Relaxed structures: K2Na3AuO4

One point defect at a time was put into K2Na3AuO4: Na vacancy (site 1 of 2); K vacancy; K interstitial. The perfect cell has 30 atoms. Its lattice was held, and the atoms relaxed.

K2Na3AuO4 (C2/m), relaxed in r2SCAN+D3(BJ)-ATM:
{"group": "C2/m", "cell": {"a": 5.718, "b": 10.498, "c": 5.874, "beta": 112.62}, "sites": [["Au", "2d", 0, 0.5, 0.5], ["K", "4g", 0, 0.3173, 0], ["Na", "2a", 0, 0, 0], ["Na", "4h", 0, 0.1963, 0.5], ["O", "8j", 0.2448, 0.3647, 0.7075]]}

A neutral Na vacancy (site 1 of 2) in K2Na3AuO4 (C2/m), 30-atom cell, spin-polarized, relaxed in r2SCAN:
{"group": "C2/m", "cell": {"a": 10.944, "b": 10.557, "c": 9.701, "beta": 117.68}, "sites": [["Au", "2c", 0, 0, 0.5], ["Au", "4i", 0.1564, 0.5, 0.8318], ["K", "4g", 0, 0.2958, 0], ["K", "8j", 0.1702, 0.1763, 0.3313], ["Na", "4h", 0, 0.3029, 0.5], ["Na", "4i", 0.1697, 0.5, 0.3278], ["Na", "8j", 0.1601, 0.1909, 0.8291], ["O", "8j", 0.009, 0.3638, 0.7373], ["O", "8j", 0.1491, 0.1354, 0.5917], ["O", "8j", 0.2015, 0.1353, 0.077]]}

A neutral Na vacancy (site 1 of 2) in K2Na3AuO4 (C2/m), 30-atom cell, spin-polarized, relaxed in PBEsol:
{"group": "C2/m", "cell": {"a": 10.936, "b": 10.5, "c": 9.697, "beta": 117.28}, "sites": [["Au", "2c", 0, 0, 0.5], ["Au", "4i", 0.156, 0.5, 0.8316], ["K", "4g", 0, 0.2921, 0], ["K", "8j", 0.1704, 0.1785, 0.3317], ["Na", "4h", 0, 0.3047, 0.5], ["Na", "4i", 0.1696, 0.5, 0.327], ["Na", "8j", 0.1608, 0.1892, 0.8302], ["O", "8j", 0.0095, 0.3634, 0.7399], ["O", "8j", 0.1482, 0.1353, 0.5897], ["O", "8j", 0.2021, 0.1352, 0.0798]]}

A neutral Na vacancy (site 1 of 2) in K2Na3AuO4 (C2/m), 30-atom cell, spin-polarized, relaxed in r2SCAN+D3(BJ)-ATM:
{"group": "C2/m", "cell": {"a": 10.911, "b": 10.498, "c": 9.646, "beta": 117.9}, "sites": [["Au", "2c", 0, 0, 0.5], ["Au", "4i", 0.1572, 0.5, 0.8321], ["K", "4g", 0, 0.2974, 0], ["K", "8j", 0.1697, 0.1752, 0.331], ["Na", "4h", 0, 0.304, 0.5], ["Na", "4i", 0.1695, 0.5, 0.3276], ["Na", "8j", 0.1601, 0.1905, 0.829], ["O", "8j", 0.0089, 0.3635, 0.737], ["O", "8j", 0.1497, 0.1359, 0.5921], ["O", "8j", 0.1999, 0.1356, 0.0762]]}

A neutral K vacancy in K2Na3AuO4 (C2/m), 30-atom cell, spin-polarized, relaxed in r2SCAN:
29
Lattice="0.6447 -5.2783 5.434 0.6447 5.2783 5.434 -7.9999 0 5.4873" pbc="T T T"
O -2.962 -1.377 3.767
O -3.088 1.432 3.829
K -2.189 3.313 5.416
K -2.491 -3.234 5.457
K 0.597 -1.966 5.47
Na -7.956 0 5.485
Na -2.281 0 5.454
O -1.371 1.411 7.017
O -1.44 -1.42 7.067
O -7.148 1.432 7.11
O -7.275 -1.377 7.172
Na -3.467 -2.058 8.111
Na -6.272 -3.162 8.167
Na -0.474 -3.215 8.16
Au -6.25 -0.017 8.209
Au -0.474 -0.004 8.16
Na -3.32 2.116 8.206
Na -0.474 3.169 8.16
Au -3.342 5.262 8.164
Na -6.125 3.22 8.262
O -5.201 1.347 9.215
O -5.357 -1.443 9.349
O 0.493 -1.42 9.252
O 0.424 1.411 9.303
K -4.474 -3.407 10.904
Na -4.474 -0.001 10.904
K -7.101 2.044 10.916
O -3.591 -1.443 12.458
O -3.746 1.347 12.592

A neutral K vacancy in K2Na3AuO4 (C2/m), 30-atom cell, spin-polarized, relaxed in PBEsol:
29
Lattice="0.6627 -5.25 5.4276 0.6627 5.25 5.4276 -8.016 0 5.4563" pbc="T T T"
O -2.974 -1.377 3.761
O -3.104 1.425 3.828
K -2.47 -3.202 5.447
Na -2.276 -0.005 5.443
K -2.18 3.274 5.413
K 0.612 -1.976 5.452
Na -7.97 -0.005 5.45
O -1.406 -1.419 7.05
O -1.343 1.395 7.005
O -7.272 -1.377 7.132
O -7.142 1.425 7.066
Na -6.259 -3.158 8.123
Na -0.452 -3.223 8.146
Na -3.455 -2.028 8.096
Au -0.452 -0.011 8.146
Na -0.452 3.165 8.146
Au -3.324 5.235 8.147
Au -6.26 -0.015 8.174
Na -3.324 2.092 8.198
Na -6.128 3.222 8.225
O 0.501 -1.419 9.243
O -5.233 1.348 9.194
O -5.373 -1.429 9.321
O 0.438 1.395 9.288
K -4.46 -3.359 10.874
Na -4.46 0.016 10.874
K -7.113 2.048 10.875
O -3.547 -1.429 12.428
O -3.687 1.348 12.555

A neutral K vacancy in K2Na3AuO4 (C2/m), 30-atom cell, spin-polarized, relaxed in r2SCAN+D3(BJ)-ATM:
29
Lattice="0.6363 -5.2489 5.4183 0.6363 5.2489 5.4183 -7.9404 0 5.4768" pbc="T T T"
O -2.945 -1.373 3.768
O -3.065 1.429 3.82
K -2.477 -3.227 5.441
Na -2.272 0.001 5.442
K -2.177 3.307 5.397
K 0.59 -1.941 5.459
Na -7.891 0.001 5.473
O -1.439 -1.413 7.046
O -1.365 1.411 6.99
O -7.218 -1.373 7.147
O -7.098 1.429 7.095
Na -0.475 -3.204 8.137
Na -3.449 -2.039 8.083
Au -0.475 0 8.137
Na -0.475 3.165 8.137
Au -3.325 5.232 8.142
Na -6.235 -3.155 8.153
Au -6.201 -0.017 8.191
Na -3.292 2.094 8.18
Na -6.078 3.209 8.25
O 0.489 -1.413 9.229
O -5.155 1.343 9.2
O -5.314 -1.442 9.329
O 0.415 1.411 9.285
K -4.445 -3.401 10.876
Na -4.445 -0.004 10.876
K -7.049 2.022 10.892
O -3.576 -1.442 12.422
O -3.736 1.343 12.551

A neutral K interstitial in K2Na3AuO4 (C2/m), 30-atom cell, spin-polarized, relaxed in r2SCAN:
31
Lattice="0.6447 -5.2783 5.434 0.6447 5.2783 5.434 -7.9999 0 5.4873" pbc="T T T"
K -1.329 0 1.493
O -3.081 -1.397 3.746
O -3.081 1.397 3.746
Na -7.511 0 5.158
K -2.388 -3.286 5.319
K -2.388 3.286 5.319
Na -2.256 0 5.424
O -1.52 -1.512 6.931
O -1.52 1.512 6.931
O -7.201 -1.403 7.11
O -7.201 1.403 7.11
Na -3.397 -2.081 8.102
Na -3.397 2.081 8.102
Au -6.214 0 8.222
Au -0.513 0 8.215
Na -6.293 -3.155 8.251
Na -0.478 -2.927 8.262
Na -0.478 2.927 8.262
Na -6.293 3.155 8.251
O -5.263 -1.42 9.316
O -5.263 1.42 9.316
O 0.529 -1.483 9.526
O 0.529 1.483 9.526
K -4.489 -3.301 10.903
Na -4.517 0 10.901
K -4.489 3.301 10.903
K -7.338 -1.841 11.026
K -7.338 1.841 11.026
O -3.798 -1.424 12.497
O -3.798 1.424 12.497
Au -2.851 0 13.589

A neutral K interstitial in K2Na3AuO4 (C2/m), 30-atom cell, spin-polarized, relaxed in PBEsol:
31
Lattice="0.6627 -5.25 5.4276 0.6627 5.25 5.4276 -8.016 0 5.4563" pbc="T T T"
K -1.283 0 1.266
O -3.12 -1.397 3.783
O -3.12 1.397 3.783
K -2.379 -3.222 5.341
K -2.379 3.222 5.341
Na -2.261 0 5.442
K 0.66 -1.844 5.528
K 0.66 1.844 5.528
O -1.475 -1.492 6.956
O -7.2 -1.392 7.041
O -7.2 1.392 7.041
O -1.475 1.492 6.956
Na -3.389 -2.042 8.106
Na -3.389 2.042 8.106
Na -6.3 -3.143 8.201
Au -6.238 0 8.176
Au -0.494 0 8.226
Na -6.3 3.143 8.201
Na -0.465 -2.96 8.271
Na -0.465 2.96 8.271
O -5.306 -1.409 9.289
O -5.306 1.409 9.289
O 0.528 -1.464 9.523
O 0.528 1.464 9.523
K -4.482 -3.236 10.879
Na -4.5 0 10.873
K -4.482 3.236 10.879
O -3.734 -1.417 12.472
O -3.734 1.417 12.472
Au -2.799 0 13.576
Na -6.1 0 15.876

A neutral K interstitial in K2Na3AuO4 (C2/m), 30-atom cell, spin-polarized, relaxed in r2SCAN+D3(BJ)-ATM:
31
Lattice="0.6363 -5.2489 5.4183 0.6363 5.2489 5.4183 -7.9404 0 5.4768" pbc="T T T"
K -1.326 0 1.429
O -3.061 -1.393 3.745
O -3.061 1.393 3.745
Na -7.425 0 5.139
K -2.384 -3.272 5.301
K -2.384 3.272 5.301
Na -2.237 0 5.409
O -1.514 -1.509 6.912
O -1.514 1.509 6.912
O -7.151 -1.398 7.091
O -7.151 1.398 7.091
Na -3.376 -2.062 8.082
Na -3.376 2.062 8.082
Na -6.252 -3.144 8.234
Na -0.476 -2.929 8.243
Au -6.169 0 8.204
Au -0.515 0 8.197
Na -0.476 2.929 8.243
Na -6.252 3.144 8.234
O -5.222 -1.418 9.299
O -5.222 1.418 9.299
O 0.521 -1.477 9.51
O 0.521 1.477 9.51
K -4.459 -3.295 10.879
Na -4.488 0 10.873
K -4.459 3.295 10.879
K -7.281 -1.818 11.005
K -7.281 1.818 11.005
O -3.783 -1.421 12.461
O -3.783 1.421 12.461
Au -2.842 0 13.556
